Relaxed structures: Fm-3m MnO(100) on R-3m CuFeO2(01-12)

2 cells of MnO(100) on 1 of CuFeO2(01-12), with [011] along [2-1-10]; the film is strained by −2.6% and −4.4% in the plane and +3.9% along its normal. The learned potential PET-MAD placed the film on the substrate, for up to three pairs of terminations. DFT then relaxed up to 6 Å on each side of the interface, with the rest of the substrate held and the rest of the film rigid, and the same atoms of each slab alone.

The interface (18 Cu, 18 Fe, 36 Mn and 72 O atoms), relaxed in r2SCAN+rVV10:
144
Lattice="3.0016 0 0 0 11.9999 0 0 0 53.76" pbc="T T F"
O 1.499 4.728 6.566
O 1.498 10.728 6.564
Cu 1.502 2.951 7.126
Fe 3 5.736 7.133
Cu 1.501 8.951 7.126
Fe 3 11.736 7.133
O 1.503 1.114 7.496
O 1.502 7.114 7.495
O 0 5.502 9.044
O 0 11.503 9.044
Fe 1.5 0.735 9.468
Cu 0.003 3.718 9.537
Fe 1.5 6.735 9.467
Cu 0.003 9.719 9.537
O 0.001 1.932 10.002
O 0.001 7.932 10.002
O 1.501 0.239 11.392
O 1.501 6.239 11.392
Fe 0 1.495 11.918
Cu 1.501 4.495 11.918
Fe 0 7.495 11.918
Cu 1.501 10.495 11.918
O 1.501 2.751 12.445
O 1.501 8.751 12.445
O 0 0.99 13.881
O 0 6.99 13.881
Fe 1.501 2.246 14.407
Cu 0 5.246 14.407
Fe 1.501 8.246 14.407
Cu 0 11.246 14.407
O 0 3.502 14.933
O 0 9.502 14.933
O 1.501 1.741 16.37
O 1.501 7.741 16.37
Fe 0 2.997 16.896
Cu 1.501 5.997 16.896
Fe 0 8.997 16.896
Cu 1.501 11.996 16.896
O 1.501 4.252 17.422
O 1.501 10.252 17.422
O 0 2.492 18.858
O 0 8.492 18.858
Cu 0 0.748 19.385
Fe 1.501 3.748 19.385
Cu 0 6.747 19.385
Fe 1.501 9.747 19.385
O 0 5.003 19.911
O 0 11.003 19.911
O 1.501 3.243 21.347
O 1.501 9.243 21.347
Cu 1.501 1.498 21.873
Fe 0 4.498 21.873
Cu 1.501 7.498 21.873
Fe 0 10.498 21.873
O 1.501 5.757 22.374
O 1.501 11.756 22.364
O 0 4.027 23.839
O 0 10.028 23.826
Cu 0 2.272 24.27
Fe 1.501 5.279 24.33
Cu 0 8.277 24.263
Fe 1.501 11.3 24.329
O 0 0.532 24.765
O 0 6.537 24.762
O 1.501 10.883 26.342
Cu 1.501 3.095 26.413
O 1.501 4.903 26.419
Cu 1.502 9.089 26.457
Fe 0.001 6.223 26.742
Fe 0.001 0.177 26.792
O 1.501 1.415 27.032
O 1.501 7.41 27.117
O 0.001 11.885 28.845
Mn 1.502 4.453 28.963
O 0.001 5.946 29.029
Mn 1.502 1.571 29.094
Mn 1.502 7.573 29.104
Mn 1.502 10.458 29.082
O 0.001 3.03 29.232
O 0.001 9.031 29.252
O 1.502 1.411 31.339
Mn 0.001 5.925 31.283
O 1.502 7.416 31.344
O 1.502 10.484 31.344
Mn 0.001 2.969 31.354
O 1.502 4.461 31.398
Mn 0.001 8.95 31.393
Mn 0.001 11.944 31.397
Mn 1.502 1.394 33.636
O 0.001 2.877 33.643
Mn 1.502 4.396 33.62
Mn 1.502 7.365 33.625
O 0.001 8.886 33.624
O 0.001 11.883 33.641
O 0.001 5.887 33.653
Mn 1.502 10.381 33.656
O 1.502 1.319 35.934
Mn 0.001 2.82 35.934
O 1.502 4.319 35.934
Mn 0.001 5.82 35.934
O 1.502 7.319 35.934
Mn 0.001 8.819 35.934
O 1.502 10.319 35.934
Mn 0.001 11.819 35.934
Mn 1.502 1.258 38.217
O 0.001 2.758 38.217
Mn 1.502 4.258 38.217
O 0.001 5.758 38.217
Mn 1.502 7.258 38.217
O 0.001 8.758 38.217
Mn 1.502 10.258 38.217
O 0.001 11.758 38.217
O 1.502 1.197 40.5
Mn 0.001 2.697 40.5
O 1.502 4.197 40.5
Mn 0.001 5.697 40.5
O 1.502 7.197 40.5
Mn 0.001 8.697 40.5
O 1.502 10.197 40.5
Mn 0.001 11.697 40.5
Mn 1.502 1.136 42.783
O 0.001 2.636 42.783
Mn 1.502 4.136 42.783
O 0.001 5.636 42.783
Mn 1.502 7.136 42.783
O 0.001 8.636 42.783
Mn 1.502 10.136 42.783
O 0.001 11.636 42.783
O 1.502 1.075 45.066
Mn 0.001 2.575 45.066
O 1.502 4.075 45.066
Mn 0.001 5.575 45.066
O 1.502 7.075 45.066
Mn 0.001 8.575 45.066
O 1.502 10.075 45.066
Mn 0.001 11.575 45.066
Mn 1.502 1.014 47.349
O 0.001 2.514 47.349
Mn 1.502 4.014 47.349
O 0.001 5.513 47.349
Mn 1.502 7.013 47.349
O 0.001 8.514 47.349
Mn 1.502 10.014 47.349
O 0.001 11.514 47.349

The strained slab of Fm-3m MnO(100) alone (36 Mn and 36 O atoms), relaxed in r2SCAN+rVV10:
72
Lattice="3.0016 0 0 0 11.9999 0 0 0 32" pbc="T T F"
O 2.999 0.032 6.878
Mn 1.498 1.542 6.884
O 2.999 3.032 6.878
Mn 1.498 4.542 6.884
O 2.999 6.032 6.878
Mn 1.498 7.542 6.884
O 2.999 9.032 6.878
Mn 1.498 10.542 6.884
O 1.498 1.479 9.133
Mn 2.999 2.978 9.129
O 1.498 4.479 9.133
Mn 2.999 5.978 9.129
O 1.498 7.479 9.133
Mn 2.999 8.977 9.129
O 1.498 10.479 9.133
Mn 2.999 11.978 9.129
Mn 1.499 1.415 11.428
O 2.999 2.916 11.429
Mn 1.499 4.415 11.428
O 2.999 5.916 11.429
Mn 1.499 7.415 11.428
O 2.999 8.916 11.429
Mn 1.499 10.415 11.428
O 2.999 11.915 11.429
O 1.499 1.354 13.717
Mn 3 2.854 13.717
O 1.499 4.354 13.717
Mn 3 5.854 13.717
O 1.499 7.354 13.717
Mn 3 8.854 13.717
O 1.499 10.354 13.717
Mn 3 11.854 13.717
Mn 1.499 1.292 16
O 3 2.792 16
Mn 1.499 4.292 16
O 3 5.792 16
Mn 1.499 7.292 16
O 3 8.792 16
Mn 1.499 10.292 16
O 3 11.792 16
O 1.499 1.231 18.283
Mn 3 2.731 18.283
O 1.499 4.231 18.283
Mn 3 5.731 18.283
O 1.499 7.231 18.283
Mn 3 8.731 18.283
O 1.499 10.231 18.283
Mn 3 11.731 18.283
Mn 1.499 1.17 20.566
O 3 2.67 20.566
Mn 1.499 4.17 20.566
O 3 5.67 20.566
Mn 1.499 7.17 20.566
O 3 8.67 20.566
Mn 1.499 10.17 20.566
O 3 11.67 20.566
O 1.499 1.109 22.849
Mn 3 2.609 22.849
O 1.499 4.109 22.849
Mn 3 5.609 22.849
O 1.499 7.109 22.849
Mn 3 8.609 22.849
O 1.499 10.109 22.849
Mn 3 11.609 22.849
Mn 1.499 1.048 25.132
O 3 2.548 25.132
Mn 1.499 4.048 25.132
O 3 5.548 25.132
Mn 1.499 7.048 25.132
O 3 8.548 25.132
Mn 1.499 10.048 25.132
O 3 11.548 25.132
